Relaxed structures from a DFT study of CO2 adsorbed on Ir(111) precovered with 5.8 CO per nm²

They can include metastable forms and reference structures, such as a clean host or a free molecule. Learned potentials proposed many of the starting structures, and made any amorphous part.

A slab (C7Ir96O8), relaxed in rev-vdW-DF2 with the first 64 atoms held:
111
Lattice="10.9144 0 0 -5.4572 9.4522 0 0 0 30" pbc="T T F"
Ir 1.364 0.788 6
Ir 4.093 0.788 6
Ir 6.822 0.788 6
Ir 9.55 0.788 6
Ir 0 3.151 6
Ir 2.729 3.151 6
Ir 5.457 3.151 6
Ir 8.186 3.151 6
Ir -1.364 5.514 6
Ir 1.364 5.514 6
Ir 4.093 5.514 6
Ir 6.822 5.514 6
Ir -2.729 7.877 6
Ir 0 7.877 6
Ir 2.729 7.877 6
Ir 5.457 7.877 6
Ir 0 0 8.228
Ir 2.729 0 8.228
Ir 5.457 0 8.228
Ir 8.186 0 8.228
Ir -1.364 2.363 8.228
Ir 1.364 2.363 8.228
Ir 4.093 2.363 8.228
Ir 6.822 2.363 8.228
Ir -2.729 4.726 8.228
Ir 0 4.726 8.228
Ir 2.729 4.726 8.228
Ir 5.457 4.726 8.228
Ir -4.093 7.089 8.228
Ir -1.364 7.089 8.228
Ir 1.364 7.089 8.228
Ir 4.093 7.089 8.228
Ir 0 1.575 10.456
Ir 2.729 1.575 10.456
Ir 5.457 1.575 10.456
Ir 8.186 1.575 10.456
Ir -1.364 3.938 10.456
Ir 1.364 3.938 10.456
Ir 4.093 3.938 10.456
Ir 6.822 3.938 10.456
Ir -2.729 6.301 10.456
Ir 0 6.301 10.456
Ir 2.729 6.301 10.456
Ir 5.457 6.301 10.456
Ir -4.093 8.665 10.456
Ir -1.364 8.665 10.456
Ir 1.364 8.665 10.456
Ir 4.093 8.665 10.456
Ir 1.364 0.788 12.684
Ir 4.093 0.788 12.684
Ir 6.822 0.788 12.684
Ir 9.55 0.788 12.684
Ir 0 3.151 12.684
Ir 2.729 3.151 12.684
Ir 5.457 3.151 12.684
Ir 8.186 3.151 12.684
Ir -1.364 5.514 12.684
Ir 1.364 5.514 12.684
Ir 4.093 5.514 12.684
Ir 6.822 5.514 12.684
Ir -2.729 7.877 12.684
Ir 0 7.877 12.684
Ir 2.729 7.877 12.684
Ir 5.457 7.877 12.684
Ir 5.462 0.007 14.899
Ir -1.36 2.363 14.9
Ir 1.358 2.356 14.887
Ir 4.108 2.354 14.899
Ir 6.818 2.356 14.9
Ir -2.716 4.727 14.9
Ir -0.013 4.733 14.928
Ir 2.732 4.735 14.887
Ir 5.469 4.735 14.894
Ir -1.358 7.077 14.901
Ir 1.366 7.085 14.9
Ir 4.118 7.1 14.927
Ir 6.818 7.091 14.927
Ir -2.73 9.437 14.894
Ir 2.742 9.444 14.896
Ir 5.46 9.425 14.927
Ir 8.186 1.572 17.045
Ir 6.829 3.922 17.045
Ir -1.346 8.665 17.045
Ir 1.367 8.666 17.045
Ir 0.028 1.584 17.054
Ir 2.727 1.589 17.051
Ir 1.402 3.916 17.061
Ir 4.08 3.933 17.051
Ir -2.706 6.289 17.063
Ir 2.736 6.272 17.053
Ir 5.46 1.574 17.306
Ir -1.363 3.911 17.295
Ir 0.025 6.313 17.296
Ir 5.469 6.251 17.289
Ir -4.043 8.68 17.29
Ir 4.065 8.681 17.299
C 5.433 1.584 19.149
C -1.473 3.76 19.132
C 5.525 6.029 19.125
C 0.126 6.457 19.133
C -3.817 8.75 19.124
C 3.881 8.789 19.134
O 5.401 1.597 20.305
O -1.541 3.667 20.282
O 5.581 5.894 20.27
O 0.196 6.54 20.284
O -3.665 8.777 20.268
O 3.764 8.858 20.282
O 1.537 2.433 20.593
C 2.217 3.385 20.591
O 2.896 4.338 20.581

A slab (C7Ir96O8), relaxed in rev-vdW-DF2 with the first 64 atoms held:
111
Lattice="10.9144 0 0 -5.4572 9.4522 0 0 0 30" pbc="T T F"
Ir 1.364 0.788 6
Ir 4.093 0.788 6
Ir 6.822 0.788 6
Ir 9.55 0.788 6
Ir 0 3.151 6
Ir 2.729 3.151 6
Ir 5.457 3.151 6
Ir 8.186 3.151 6
Ir -1.364 5.514 6
Ir 1.364 5.514 6
Ir 4.093 5.514 6
Ir 6.822 5.514 6
Ir -2.729 7.877 6
Ir 0 7.877 6
Ir 2.729 7.877 6
Ir 5.457 7.877 6
Ir 0 0 8.228
Ir 2.729 0 8.228
Ir 5.457 0 8.228
Ir 8.186 0 8.228
Ir -1.364 2.363 8.228
Ir 1.364 2.363 8.228
Ir 4.093 2.363 8.228
Ir 6.822 2.363 8.228
Ir -2.729 4.726 8.228
Ir 0 4.726 8.228
Ir 2.729 4.726 8.228
Ir 5.457 4.726 8.228
Ir -4.093 7.089 8.228
Ir -1.364 7.089 8.228
Ir 1.364 7.089 8.228
Ir 4.093 7.089 8.228
Ir 0 1.575 10.456
Ir 2.729 1.575 10.456
Ir 5.457 1.575 10.456
Ir 8.186 1.575 10.456
Ir -1.364 3.938 10.456
Ir 1.364 3.938 10.456
Ir 4.093 3.938 10.456
Ir 6.822 3.938 10.456
Ir -2.729 6.301 10.456
Ir 0 6.301 10.456
Ir 2.729 6.301 10.456
Ir 5.457 6.301 10.456
Ir -4.093 8.665 10.456
Ir -1.364 8.665 10.456
Ir 1.364 8.665 10.456
Ir 4.093 8.665 10.456
Ir 1.364 0.788 12.684
Ir 4.093 0.788 12.684
Ir 6.822 0.788 12.684
Ir 9.55 0.788 12.684
Ir 0 3.151 12.684
Ir 2.729 3.151 12.684
Ir 5.457 3.151 12.684
Ir 8.186 3.151 12.684
Ir -1.364 5.514 12.684
Ir 1.364 5.514 12.684
Ir 4.093 5.514 12.684
Ir 6.822 5.514 12.684
Ir -2.729 7.877 12.684
Ir 0 7.877 12.684
Ir 2.729 7.877 12.684
Ir 5.457 7.877 12.684
Ir 5.462 0.007 14.9
Ir -1.36 2.363 14.9
Ir 1.358 2.356 14.887
Ir 4.108 2.354 14.899
Ir 6.818 2.356 14.9
Ir -2.716 4.727 14.9
Ir -0.013 4.734 14.928
Ir 2.732 4.735 14.887
Ir 5.469 4.735 14.894
Ir -1.358 7.078 14.9
Ir 1.366 7.085 14.9
Ir 4.118 7.1 14.927
Ir 6.818 7.091 14.926
Ir -2.73 9.438 14.894
Ir 2.742 9.444 14.896
Ir 5.46 9.425 14.927
Ir 8.186 1.572 17.045
Ir 6.83 3.923 17.045
Ir -1.346 8.666 17.045
Ir 1.368 8.666 17.045
Ir 0.028 1.584 17.053
Ir 2.727 1.59 17.051
Ir 1.402 3.917 17.061
Ir 4.08 3.933 17.051
Ir -2.706 6.289 17.063
Ir 2.736 6.272 17.054
Ir 5.46 1.574 17.306
Ir -1.362 3.911 17.295
Ir 0.025 6.314 17.296
Ir 5.469 6.251 17.289
Ir -4.043 8.681 17.29
Ir 4.065 8.681 17.299
C 5.432 1.591 19.149
C -1.454 3.755 19.132
C 5.535 6.029 19.124
C 0.114 6.469 19.133
C -3.821 8.755 19.124
C 3.879 8.786 19.134
O 5.401 1.611 20.305
O -1.507 3.656 20.283
O 5.599 5.893 20.269
O 0.175 6.561 20.284
O -3.674 8.786 20.269
O 3.761 8.852 20.282
O 1.68 2.458 20.582
C 2.269 3.469 20.587
O 2.857 4.48 20.584

A slab (C7Ir96O8), relaxed in rev-vdW-DF2 with the first 64 atoms held:
111
Lattice="10.9144 0 0 -5.4572 9.4522 0 0 0 30" pbc="T T F"
Ir 1.364 0.788 6
Ir 4.093 0.788 6
Ir 6.822 0.788 6
Ir 9.55 0.788 6
Ir 0 3.151 6
Ir 2.729 3.151 6
Ir 5.457 3.151 6
Ir 8.186 3.151 6
Ir -1.364 5.514 6
Ir 1.364 5.514 6
Ir 4.093 5.514 6
Ir 6.822 5.514 6
Ir -2.729 7.877 6
Ir 0 7.877 6
Ir 2.729 7.877 6
Ir 5.457 7.877 6
Ir 0 0 8.228
Ir 2.729 0 8.228
Ir 5.457 0 8.228
Ir 8.186 0 8.228
Ir -1.364 2.363 8.228
Ir 1.364 2.363 8.228
Ir 4.093 2.363 8.228
Ir 6.822 2.363 8.228
Ir -2.729 4.726 8.228
Ir 0 4.726 8.228
Ir 2.729 4.726 8.228
Ir 5.457 4.726 8.228
Ir -4.093 7.089 8.228
Ir -1.364 7.089 8.228
Ir 1.364 7.089 8.228
Ir 4.093 7.089 8.228
Ir 0 1.575 10.456
Ir 2.729 1.575 10.456
Ir 5.457 1.575 10.456
Ir 8.186 1.575 10.456
Ir -1.364 3.938 10.456
Ir 1.364 3.938 10.456
Ir 4.093 3.938 10.456
Ir 6.822 3.938 10.456
Ir -2.729 6.301 10.456
Ir 0 6.301 10.456
Ir 2.729 6.301 10.456
Ir 5.457 6.301 10.456
Ir -4.093 8.665 10.456
Ir -1.364 8.665 10.456
Ir 1.364 8.665 10.456
Ir 4.093 8.665 10.456
Ir 1.364 0.788 12.684
Ir 4.093 0.788 12.684
Ir 6.822 0.788 12.684
Ir 9.55 0.788 12.684
Ir 0 3.151 12.684
Ir 2.729 3.151 12.684
Ir 5.457 3.151 12.684
Ir 8.186 3.151 12.684
Ir -1.364 5.514 12.684
Ir 1.364 5.514 12.684
Ir 4.093 5.514 12.684
Ir 6.822 5.514 12.684
Ir -2.729 7.877 12.684
Ir 0 7.877 12.684
Ir 2.729 7.877 12.684
Ir 5.457 7.877 12.684
Ir 5.463 0.006 14.897
Ir 8.196 0.006 14.92
Ir 6.824 2.347 14.912
Ir -1.35 2.369 14.902
Ir 1.366 2.367 14.895
Ir 4.104 2.358 14.893
Ir -2.718 4.726 14.887
Ir 0.02 4.732 14.933
Ir 2.721 4.726 14.898
Ir 5.46 4.733 14.888
Ir -1.362 7.078 14.894
Ir 1.366 7.08 14.902
Ir 4.105 7.091 14.917
Ir 6.81 7.095 14.928
Ir -2.735 9.44 14.894
Ir 5.455 9.43 14.926
Ir 0.033 1.568 17.046
Ir 2.744 1.565 17.038
Ir 4.104 3.929 17.041
Ir 6.817 3.943 17.026
Ir -1.349 8.661 17.037
Ir 1.36 8.651 17.045
Ir 8.193 1.584 17.093
Ir -2.709 6.275 17.061
Ir 2.732 6.29 17.053
Ir -1.398 3.91 17.159
Ir 5.451 1.568 17.297
Ir 1.398 3.91 17.29
Ir -0.004 6.315 17.291
Ir 5.468 6.253 17.289
Ir -4.048 8.671 17.288
Ir 4.066 8.668 17.289
C 5.43 1.554 19.147
O 8.48 2.076 19.105
C -1.809 3.225 19.105
C 1.581 3.783 19.13
C 5.487 5.989 19.12
C -0.035 6.512 19.135
C 3.876 8.689 19.129
C -3.84 8.781 19.124
O -1.472 3.894 20.053
O 5.409 1.542 20.3
O 1.723 3.7 20.272
O 5.502 5.816 20.262
O -0.038 6.662 20.277
O 3.752 8.69 20.276
O -3.706 8.851 20.269

A slab (C7Ir96O8), relaxed in rev-vdW-DF2 with the first 64 atoms held:
111
Lattice="10.9144 0 0 -5.4572 9.4522 0 0 0 30" pbc="T T F"
Ir 1.364 0.788 6
Ir 4.093 0.788 6
Ir 6.822 0.788 6
Ir 9.55 0.788 6
Ir 0 3.151 6
Ir 2.729 3.151 6
Ir 5.457 3.151 6
Ir 8.186 3.151 6
Ir -1.364 5.514 6
Ir 1.364 5.514 6
Ir 4.093 5.514 6
Ir 6.822 5.514 6
Ir -2.729 7.877 6
Ir 0 7.877 6
Ir 2.729 7.877 6
Ir 5.457 7.877 6
Ir 0 0 8.228
Ir 2.729 0 8.228
Ir 5.457 0 8.228
Ir 8.186 0 8.228
Ir -1.364 2.363 8.228
Ir 1.364 2.363 8.228
Ir 4.093 2.363 8.228
Ir 6.822 2.363 8.228
Ir -2.729 4.726 8.228
Ir 0 4.726 8.228
Ir 2.729 4.726 8.228
Ir 5.457 4.726 8.228
Ir -4.093 7.089 8.228
Ir -1.364 7.089 8.228
Ir 1.364 7.089 8.228
Ir 4.093 7.089 8.228
Ir 0 1.575 10.456
Ir 2.729 1.575 10.456
Ir 5.457 1.575 10.456
Ir 8.186 1.575 10.456
Ir -1.364 3.938 10.456
Ir 1.364 3.938 10.456
Ir 4.093 3.938 10.456
Ir 6.822 3.938 10.456
Ir -2.729 6.301 10.456
Ir 0 6.301 10.456
Ir 2.729 6.301 10.456
Ir 5.457 6.301 10.456
Ir -4.093 8.665 10.456
Ir -1.364 8.665 10.456
Ir 1.364 8.665 10.456
Ir 4.093 8.665 10.456
Ir 1.364 0.788 12.684
Ir 4.093 0.788 12.684
Ir 6.822 0.788 12.684
Ir 9.55 0.788 12.684
Ir 0 3.151 12.684
Ir 2.729 3.151 12.684
Ir 5.457 3.151 12.684
Ir 8.186 3.151 12.684
Ir -1.364 5.514 12.684
Ir 1.364 5.514 12.684
Ir 4.093 5.514 12.684
Ir 6.822 5.514 12.684
Ir -2.729 7.877 12.684
Ir 0 7.877 12.684
Ir 2.729 7.877 12.684
Ir 5.457 7.877 12.684
Ir 5.45 0.003 14.927
Ir -1.355 2.374 14.899
Ir 1.371 2.372 14.909
Ir 4.105 2.353 14.898
Ir 6.82 2.352 14.896
Ir -2.717 4.724 14.895
Ir 0.001 4.71 14.923
Ir 2.73 4.723 14.898
Ir 5.459 4.733 14.896
Ir -1.36 7.09 14.899
Ir 1.369 7.087 14.891
Ir 4.108 7.095 14.926
Ir 6.813 7.081 14.9
Ir -2.717 9.445 14.905
Ir 2.733 9.449 14.897
Ir 5.451 9.445 14.908
Ir 8.197 1.573 17.043
Ir 4.108 3.937 17.044
Ir 6.832 3.928 17.038
Ir 0.021 1.562 17.056
Ir 2.729 1.561 17.061
Ir -2.719 6.297 17.05
Ir 0.024 6.305 17.056
Ir 2.716 6.303 17.061
Ir 1.382 8.638 17.064
Ir -4.082 8.669 17.054
Ir 5.474 1.589 17.292
Ir -1.378 3.931 17.302
Ir 1.405 3.931 17.302
Ir 5.484 6.276 17.297
Ir -1.366 8.636 17.291
Ir 4.09 8.683 17.307
C 5.561 1.743 19.131
C -1.543 3.905 19.139
C 1.589 3.943 19.136
C 5.581 6.13 19.135
C -1.425 8.46 19.129
C 3.998 8.842 19.14
O 5.619 1.841 20.281
O -1.644 3.882 20.291
O 1.709 3.954 20.287
O 5.645 6.036 20.285
O -1.451 8.338 20.278
O 3.935 8.947 20.291
O 1.418 0.768 20.413
C 1.056 1.028 21.498
O 0.694 1.288 22.575

A slab (C7Ir96O8), relaxed in rev-vdW-DF2 with the first 64 atoms held:
111
Lattice="10.9144 0 0 -5.4572 9.4522 0 0 0 30" pbc="T T F"
Ir 1.364 0.788 6
Ir 4.093 0.788 6
Ir 6.822 0.788 6
Ir 9.55 0.788 6
Ir 0 3.151 6
Ir 2.729 3.151 6
Ir 5.457 3.151 6
Ir 8.186 3.151 6
Ir -1.364 5.514 6
Ir 1.364 5.514 6
Ir 4.093 5.514 6
Ir 6.822 5.514 6
Ir -2.729 7.877 6
Ir 0 7.877 6
Ir 2.729 7.877 6
Ir 5.457 7.877 6
Ir 0 0 8.228
Ir 2.729 0 8.228
Ir 5.457 0 8.228
Ir 8.186 0 8.228
Ir -1.364 2.363 8.228
Ir 1.364 2.363 8.228
Ir 4.093 2.363 8.228
Ir 6.822 2.363 8.228
Ir -2.729 4.726 8.228
Ir 0 4.726 8.228
Ir 2.729 4.726 8.228
Ir 5.457 4.726 8.228
Ir -4.093 7.089 8.228
Ir -1.364 7.089 8.228
Ir 1.364 7.089 8.228
Ir 4.093 7.089 8.228
Ir 0 1.575 10.456
Ir 2.729 1.575 10.456
Ir 5.457 1.575 10.456
Ir 8.186 1.575 10.456
Ir -1.364 3.938 10.456
Ir 1.364 3.938 10.456
Ir 4.093 3.938 10.456
Ir 6.822 3.938 10.456
Ir -2.729 6.301 10.456
Ir 0 6.301 10.456
Ir 2.729 6.301 10.456
Ir 5.457 6.301 10.456
Ir -4.093 8.665 10.456
Ir -1.364 8.665 10.456
Ir 1.364 8.665 10.456
Ir 4.093 8.665 10.456
Ir 1.364 0.788 12.684
Ir 4.093 0.788 12.684
Ir 6.822 0.788 12.684
Ir 9.55 0.788 12.684
Ir 0 3.151 12.684
Ir 2.729 3.151 12.684
Ir 5.457 3.151 12.684
Ir 8.186 3.151 12.684
Ir -1.364 5.514 12.684
Ir 1.364 5.514 12.684
Ir 4.093 5.514 12.684
Ir 6.822 5.514 12.684
Ir -2.729 7.877 12.684
Ir 0 7.877 12.684
Ir 2.729 7.877 12.684
Ir 5.457 7.877 12.684
Ir 5.451 0.004 14.922
Ir -1.353 2.374 14.9
Ir 1.372 2.374 14.916
Ir 4.105 2.352 14.9
Ir 6.821 2.353 14.895
Ir -2.718 4.724 14.895
Ir -0.001 4.71 14.918
Ir 2.731 4.723 14.897
Ir 5.458 4.732 14.897
Ir -1.362 7.089 14.897
Ir 1.369 7.086 14.887
Ir 4.108 7.094 14.923
Ir 6.812 7.082 14.902
Ir -2.715 9.444 14.915
Ir 5.451 9.445 14.913
Ir 2.732 9.451 14.894
Ir 8.199 1.574 17.042
Ir 4.106 3.935 17.046
Ir 6.832 3.929 17.037
Ir 0.024 6.303 17.049
Ir 0.021 1.562 17.063
Ir 2.729 1.563 17.07
Ir -2.722 6.298 17.051
Ir 2.717 6.303 17.055
Ir 1.383 8.639 17.057
Ir -4.082 8.668 17.062
Ir 5.474 1.59 17.29
Ir -1.38 3.93 17.301
Ir 1.404 3.935 17.3
Ir 5.482 6.277 17.296
Ir -1.359 8.633 17.29
Ir 4.088 8.681 17.305
C 5.612 1.738 19.128
C -1.569 3.917 19.137
C 1.543 4.109 19.133
C 5.546 6.103 19.135
C -1.276 8.385 19.114
C 3.863 8.807 19.133
O 5.72 1.831 20.274
O -1.693 3.906 20.286
O 1.621 4.261 20.276
O 5.581 5.976 20.283
O -1.202 8.214 20.257
O 3.679 8.889 20.271
O 2.53 1.451 20.624
C 1.861 0.492 20.657
O -4.259 8.981 20.678
